Relaxed structures: Pmn21 Ag3PSe4(010) on I222 Ag2BaSnS4(010)

1 cell of Ag3PSe4(010) on 1 of Ag2BaSnS4(010), with [001] along [100]; the film is strained by +1.5% and +0.4% in the plane and −1.0% along its normal. The learned potential PET-MAD placed the film on the substrate, for up to three pairs of terminations. DFT then relaxed up to 6 Å on each side of the interface, with the rest of the substrate held and the rest of the film rigid, and the same atoms of each slab alone.

The interface (38 Ag, 7 Ba, 8 P, 28 S, 32 Se and 7 Sn atoms), relaxed in r2SCAN+rVV10:
120
Lattice="6.8451 0 0 0 8.0893 0 0 0 67.2" pbc="T T F"
S 4.74 2.489 7.327
S 2.104 5.597 7.325
Sn 3.424 4.047 8.58
Ag 6.712 2.587 8.734
Ag 0.138 5.498 8.738
Ba 3.425 8.087 8.858
S 1.956 2.684 9.989
S 4.891 5.408 9.988
S 5.436 1.387 10.986
S 1.408 6.705 10.986
Ag 3.396 1.523 12.336
Ba 0 4.046 12.309
Ag 3.451 6.562 12.333
Sn 6.844 0.002 12.355
S 1.39 1.379 13.742
S 5.455 6.71 13.742
S 4.813 2.666 14.535
S 2.032 5.423 14.535
Ba 3.423 0 15.926
Ag 0 2.521 15.926
Sn 3.423 4.045 15.926
Ag 0 5.568 15.926
S 2.032 2.666 17.317
S 4.813 5.423 17.317
S 5.455 1.379 18.11
S 1.39 6.71 18.11
Sn 0 0 19.501
Ag 3.423 1.523 19.501
Ba 0 4.045 19.501
Ag 3.423 6.566 19.501
S 1.39 1.379 20.892
S 5.455 6.71 20.892
S 4.813 2.666 21.685
S 2.032 5.423 21.685
Ba 3.423 0 23.076
Ag 0 2.521 23.076
Sn 3.423 4.045 23.076
Ag 0 5.568 23.076
S 2.032 2.666 24.468
S 4.813 5.423 24.468
S 5.455 1.379 25.26
S 1.39 6.71 25.26
Ag 3.417 1.504 26.624
Ba 6.844 4.06 26.656
Ag 3.412 6.604 26.659
Sn 6.812 8.062 26.654
S 1.4 1.362 28.005
S 5.42 6.703 28.059
S 4.915 2.62 28.904
S 1.85 5.487 29.01
Sn 3.486 4.116 30.145
Ba 3.353 0.013 30.207
Ag 0.147 2.591 30.16
Ag 0.261 5.365 30.94
S 2.161 2.658 31.512
S 4.727 5.569 31.569
Se 1.341 0.44 33.391
Se 1.22 4.998 33.583
Ag 3.824 4.859 33.912
Ag 3.537 1.079 34.518
P 0.606 6.846 34.675
Se 5.238 7.053 34.656
Ag 0.969 2.634 34.88
Se 5.027 3.006 35.326
Se 1.583 7.003 36.681
Ag 4.281 7.02 37.081
P 4.067 2.986 37.339
Se 1.83 2.988 37.37
Ag 0.463 0.775 38.13
Ag 0.459 5.19 38.132
Se 4.76 1.159 38.448
Se 4.762 4.798 38.453
Se 1.338 0.756 40.663
Se 1.341 5.21 40.657
Ag 3.881 1.161 40.974
Ag 3.886 4.806 40.984
Se 5.263 7.029 41.704
P 0.641 7.026 41.767
Ag 0.86 2.986 42.053
Se 5.01 2.979 42.427
Se 1.579 7.025 43.783
Ag 4.276 7.021 44.147
P 4.066 2.98 44.441
Se 1.843 2.982 44.498
Ag 0.463 0.775 45.225
Ag 0.459 5.19 45.227
Se 4.76 1.159 45.543
Se 4.762 4.798 45.548
Se 1.338 0.756 47.758
Se 1.341 5.21 47.752
Ag 3.881 1.161 48.069
Ag 3.886 4.806 48.08
Se 5.263 7.029 48.799
P 0.641 7.026 48.862
Ag 0.86 2.986 49.148
Se 5.01 2.979 49.522
Se 1.579 7.025 50.879
Ag 4.276 7.021 51.242
P 4.066 2.98 51.536
Se 1.843 2.982 51.593
Ag 0.463 0.775 52.321
Ag 0.459 5.19 52.322
Se 4.76 1.159 52.638
Se 4.762 4.798 52.644
Se 1.341 5.21 54.847
Se 1.338 0.756 54.853
Ag 3.881 1.161 55.164
Ag 3.886 4.806 55.175
P 0.65 7.026 55.924
Se 5.263 7.026 55.861
Ag 0.844 2.987 56.418
Se 4.944 2.981 56.681
Se 1.622 7.02 57.916
Ag 4.534 7.032 58.394
Ag 0.125 0.85 58.75
P 4.019 2.984 58.737
Ag 0.134 5.08 58.736
Se 1.79 2.967 58.899
Se 4.711 1.19 59.872
Se 4.709 4.782 59.862

The strained slab of Pmn21 Ag3PSe4(010) alone (24 Ag, 8 P and 32 Se atoms), relaxed in r2SCAN+rVV10:
64
Lattice="6.8451 0 0 0 8.0893 0 0 0 40.32" pbc="T T F"
Se 1.282 0.754 6.975
Se 1.282 5.242 6.965
Se 5.215 7.028 7.932
Ag 3.564 1.038 8.078
Ag 3.554 4.924 8.071
P 0.61 7.04 8.095
Ag 1.098 3.002 8.4
Se 5.058 2.99 8.89
Se 1.521 7.035 10.149
Ag 4.257 7.031 10.409
Se 1.834 2.992 10.946
P 4.073 2.99 10.878
Ag 0.458 0.785 11.638
Ag 0.454 5.2 11.64
Se 4.755 1.169 11.956
Se 4.756 4.808 11.961
Se 1.332 0.766 14.171
Se 1.336 5.221 14.165
Ag 3.875 1.171 14.482
Ag 3.881 4.816 14.493
Se 5.257 7.039 15.212
P 0.635 7.036 15.275
Ag 0.855 2.995 15.562
Se 5.004 2.989 15.935
Se 1.573 7.035 17.291
Ag 4.271 7.031 17.655
P 4.061 2.99 17.949
Se 1.838 2.992 18.006
Ag 0.458 0.785 18.734
Ag 0.454 5.2 18.735
Se 4.755 1.169 19.051
Se 4.756 4.808 19.057
Se 1.332 0.766 21.266
Se 1.336 5.221 21.26
Ag 3.875 1.171 21.577
Ag 3.881 4.816 21.588
Se 5.257 7.039 22.307
P 0.635 7.036 22.37
Ag 0.855 2.995 22.657
Se 5.004 2.989 23.03
Se 1.573 7.035 24.387
Ag 4.271 7.031 24.75
P 4.061 2.99 25.044
Se 1.838 2.992 25.101
Ag 0.458 0.785 25.829
Ag 0.454 5.2 25.83
Se 4.755 1.169 26.146
Se 4.756 4.808 26.152
Se 1.332 0.766 28.362
Se 1.336 5.221 28.356
Ag 3.875 1.171 28.673
Ag 3.881 4.816 28.683
P 0.644 7.036 29.432
Se 5.258 7.036 29.369
Ag 0.838 2.997 29.926
Se 4.939 2.991 30.189
Se 1.617 7.03 31.424
Ag 4.528 7.042 31.902
P 4.013 2.994 32.246
Ag 0.128 5.09 32.245
Ag 0.119 0.86 32.258
Se 1.784 2.977 32.407
Se 4.705 1.2 33.38
Se 4.703 4.792 33.37
